Relaxed surfaces of GeSb4Te7 (P-3m1)

Miller indices refer to the conventional cell with roughly a = 4.3 Å, c = 24.6 Å. A slab's termination, or an adsorbate's site, needn't be the most stable one. Unless it was free, the lattice is the bulk crystal's, which may come from another functional.

A (0001) slab with C added as an adsorbate (1 C, 4 Ge, 16 Sb and 28 Te atoms), relaxed in RPBE with the first 42 atoms held:
49
Lattice="4.1995 7.2737 0 -4.1995 7.2737 0 0 0 37.3676" pbc="T T F"
Ge 0 7.14 2.213
Ge 0 14.413 2.213
Te -2.1 8.483 3.526
Te 2.1 8.483 3.526
Te 0 4.763 3.554
Te 0 12.036 3.554
Sb -2.1 5.968 5.449
Sb 2.1 5.968 5.449
Sb 0 2.312 5.937
Sb 0 9.586 5.937
Te 0 7.145 7.402
Te 0 14.419 7.402
Te -2.1 3.677 7.478
Te 2.1 3.677 7.478
Te 0 4.854 13.586
Te -2.1 8.49 13.586
Te 2.1 8.49 13.586
Te 0 12.127 13.586
Sb 0 2.431 15.353
Sb -2.1 6.068 15.355
Sb 2.1 6.068 15.355
Sb 0 9.705 15.353
Te 0 0 17.435
Te -2.1 3.637 17.433
Te 2.1 3.637 17.433
Te 0 7.274 17.435
Sb 0 4.843 19.512
Sb -2.1 8.479 19.514
Sb 2.1 8.479 19.514
Sb 0 12.117 19.512
Te 0 2.421 21.282
Te -2.1 6.057 21.282
Te 2.1 6.057 21.282
Te 0 9.694 21.282
Te 0 7.233 27.39
Te 0 14.507 27.39
Te -2.1 3.765 27.465
Te 2.1 3.765 27.465
Sb -2.1 8.598 28.93
Sb 2.1 8.598 28.93
Sb 0 4.942 29.418
Sb 0 12.216 29.418
Te -0.05 9.771 31.217
Te -2.016 6.213 31.333
Te 0.177 2.563 31.353
Te 1.999 6.147 31.488
C 1.097 4.294 32.455
Ge -0.861 4.38 33.119
Ge -1.164 11.437 33.108

A (0001) slab with C added as an adsorbate (1 C, 4 Ge, 16 Sb and 28 Te atoms), relaxed in RPBE with the first 42 atoms held:
49
Lattice="4.1995 7.2737 0 -4.1995 7.2737 0 0 0 37.3676" pbc="T T F"
Ge 0 7.14 2.213
Ge 0 14.413 2.213
Te -2.1 8.483 3.526
Te 2.1 8.483 3.526
Te 0 4.763 3.554
Te 0 12.036 3.554
Sb -2.1 5.968 5.449
Sb 2.1 5.968 5.449
Sb 0 2.312 5.937
Sb 0 9.586 5.937
Te 0 7.145 7.402
Te 0 14.419 7.402
Te -2.1 3.677 7.478
Te 2.1 3.677 7.478
Te 0 4.854 13.586
Te -2.1 8.49 13.586
Te 2.1 8.49 13.586
Te 0 12.127 13.586
Sb 0 2.431 15.353
Sb -2.1 6.068 15.355
Sb 2.1 6.068 15.355
Sb 0 9.705 15.353
Te 0 0 17.435
Te -2.1 3.637 17.433
Te 2.1 3.637 17.433
Te 0 7.274 17.435
Sb 0 4.843 19.512
Sb -2.1 8.479 19.514
Sb 2.1 8.479 19.514
Sb 0 12.117 19.512
Te 0 2.421 21.282
Te -2.1 6.057 21.282
Te 2.1 6.057 21.282
Te 0 9.694 21.282
Te 0 7.233 27.39
Te 0 14.507 27.39
Te -2.1 3.765 27.465
Te 2.1 3.765 27.465
Sb -2.1 8.598 28.93
Sb 2.1 8.598 28.93
Sb 0 4.942 29.418
Sb 0 12.216 29.418
Te 0.059 2.13 31.324
Te -2.045 6.096 31.311
Te 2.15 6.389 31.328
Te -0.423 9.863 31.444
C 1.823 3.252 31.918
Ge -1.544 3.899 32.806
Ge 1.199 4.592 33.205

A (0001) slab with C added as an adsorbate (1 C, 4 Ge, 16 Sb and 28 Te atoms), relaxed in RPBE with the first 42 atoms held:
49
Lattice="4.1995 7.2737 0 -4.1995 7.2737 0 0 0 37.3676" pbc="T T F"
Ge 0 7.14 2.213
Ge 0 14.413 2.213
Te -2.1 8.483 3.526
Te 2.1 8.483 3.526
Te 0 4.763 3.554
Te 0 12.036 3.554
Sb -2.1 5.968 5.449
Sb 2.1 5.968 5.449
Sb 0 2.312 5.937
Sb 0 9.586 5.937
Te 0 7.145 7.402
Te 0 14.419 7.402
Te -2.1 3.677 7.478
Te 2.1 3.677 7.478
Te 0 4.854 13.586
Te -2.1 8.49 13.586
Te 2.1 8.49 13.586
Te 0 12.127 13.586
Sb 0 2.431 15.353
Sb -2.1 6.068 15.355
Sb 2.1 6.068 15.355
Sb 0 9.705 15.353
Te 0 0 17.435
Te -2.1 3.637 17.433
Te 2.1 3.637 17.433
Te 0 7.274 17.435
Sb 0 4.843 19.512
Sb -2.1 8.479 19.514
Sb 2.1 8.479 19.514
Sb 0 12.117 19.512
Te 0 2.421 21.282
Te -2.1 6.057 21.282
Te 2.1 6.057 21.282
Te 0 9.694 21.282
Te 0 7.233 27.39
Te 0 14.507 27.39
Te -2.1 3.765 27.465
Te 2.1 3.765 27.465
Sb -2.1 8.598 28.93
Sb 2.1 8.598 28.93
Sb 0 4.942 29.418
Sb 0 12.216 29.418
Te -0.098 2.445 31.263
Te -2.078 6.215 31.301
Te 2.213 5.916 31.5
Te 0.058 9.932 31.583
C -1.324 11.443 32.468
Ge -1.937 3.894 32.734
Ge -2.172 9.972 33.319

A (0001) slab with C added as an adsorbate (1 C, 4 Ge, 16 Sb and 28 Te atoms), relaxed in RPBE with the first 42 atoms held:
49
Lattice="4.1995 7.2737 0 -4.1995 7.2737 0 0 0 37.3676" pbc="T T F"
Ge 0 7.14 2.213
Ge 0 14.413 2.213
Te -2.1 8.483 3.526
Te 2.1 8.483 3.526
Te 0 4.763 3.554
Te 0 12.036 3.554
Sb -2.1 5.968 5.449
Sb 2.1 5.968 5.449
Sb 0 2.312 5.937
Sb 0 9.586 5.937
Te 0 7.145 7.402
Te 0 14.419 7.402
Te -2.1 3.677 7.478
Te 2.1 3.677 7.478
Te 0 4.854 13.586
Te -2.1 8.49 13.586
Te 2.1 8.49 13.586
Te 0 12.127 13.586
Sb 0 2.431 15.353
Sb -2.1 6.068 15.355
Sb 2.1 6.068 15.355
Sb 0 9.705 15.353
Te 0 0 17.435
Te -2.1 3.637 17.433
Te 2.1 3.637 17.433
Te 0 7.274 17.435
Sb 0 4.843 19.512
Sb -2.1 8.479 19.514
Sb 2.1 8.479 19.514
Sb 0 12.117 19.512
Te 0 2.421 21.282
Te -2.1 6.057 21.282
Te 2.1 6.057 21.282
Te 0 9.694 21.282
Te 0 7.233 27.39
Te 0 14.507 27.39
Te -2.1 3.765 27.465
Te 2.1 3.765 27.465
Sb -2.1 8.598 28.93
Sb 2.1 8.598 28.93
Sb 0 4.942 29.418
Sb 0 12.216 29.418
C -3.497 6.267 30.952
Te 0.245 2.563 31.351
Te 0.168 9.742 31.493
Te 2.856 6.343 31.728
Te -1.808 5.991 32.18
Ge -1.861 11.043 32.826
Ge -1.89 3.375 33.026

A (0001) slab (1 Ge, 4 Sb and 7 Te atoms), relaxed in r2SCAN+rVV10 with the first 6 atoms held:
12
Lattice="4.2738 0 0 -2.1369 3.7012 0 0 0 35.4363" pbc="T T F"
Sb 2.137 1.234 12.809
Te 0 2.467 14.509
Te 0 0 17.547
Sb 2.137 1.234 19.242
Te 0 2.467 21.247
Ge 0 0 22.922
Te 2.137 1.234 7.16
Sb 0 2.467 8.849
Te 0 0 10.835
Te 2.137 1.234 24.589
Sb 0 2.467 26.6
Te 0 0 28.28

A (0001) slab (2 Ge, 8 Sb and 14 Te atoms), relaxed in r2SCAN+rVV10 with the first 13 atoms held:
24
Lattice="4.2738 0 0 -2.1369 3.7012 0 0 0 59.6307" pbc="T T F"
Te 0 0 17.547
Sb 2.137 1.234 19.242
Te 0 2.467 21.247
Ge 0 0 22.922
Te 2.137 1.234 24.597
Sb 0 2.467 26.602
Te 0 0 28.296
Te 2.137 1.234 31.334
Sb 0 2.467 33.035
Te 0 0 35.019
Sb 2.137 1.234 37.003
Te 0 2.467 38.704
Te 0 0 41.742
Te 2.137 1.234 7.163
Sb 0 2.467 8.852
Te 0 0 10.839
Sb 2.137 1.234 12.811
Te 0 2.467 14.521
Sb 2.137 1.234 43.436
Te 0 2.467 45.437
Ge 0 0 47.117
Te 2.137 1.234 48.784
Sb 0 2.467 50.795
Te 0 0 52.475
